Relaxed crystal structures

KClO4 (P6222), relaxed in r2SCAN:
{"group": "P6_222", "cell": {"a": 7.719, "c": 6.915}, "sites": [["K", "3c", 0.5, 0, 0], ["Cl", "3d", 0.5, 0, 0.5], ["O", "12k", 0.4542, 0.124, 0.3776]]}

KClO4 (P6222), no spin, relaxed in r2SCAN:
{"group": "P6_222", "cell": {"a": 7.719, "c": 6.915}, "sites": [["K", "3c", 0.5, 0, 0], ["Cl", "3d", 0.5, 0, 0.5], ["O", "12k", 0.124, 0.4542, 0.2891]]}

KClO4 (P41212), no spin, relaxed in r2SCAN:
{"group": "P4_12_12", "cell": {"a": 5.182, "c": 13.116}, "sites": [["K", "4a", 0.7718, 0.7718, 0], ["Cl", "4a", 0.2804, 0.2804, 0], ["O", "8b", 0.0804, 0.2528, 0.0759], ["O", "8b", 0.5332, 0.2593, 0.0472]]}

KClO4 (P41212), relaxed in r2SCAN:
{"group": "P4_12_12", "cell": {"a": 5.182, "c": 13.115}, "sites": [["K", "4a", 0.7716, 0.7716, 0], ["Cl", "4a", 0.2802, 0.2802, 0], ["O", "8b", 0.0803, 0.2526, 0.0759], ["O", "8b", 0.533, 0.259, 0.0471]]}
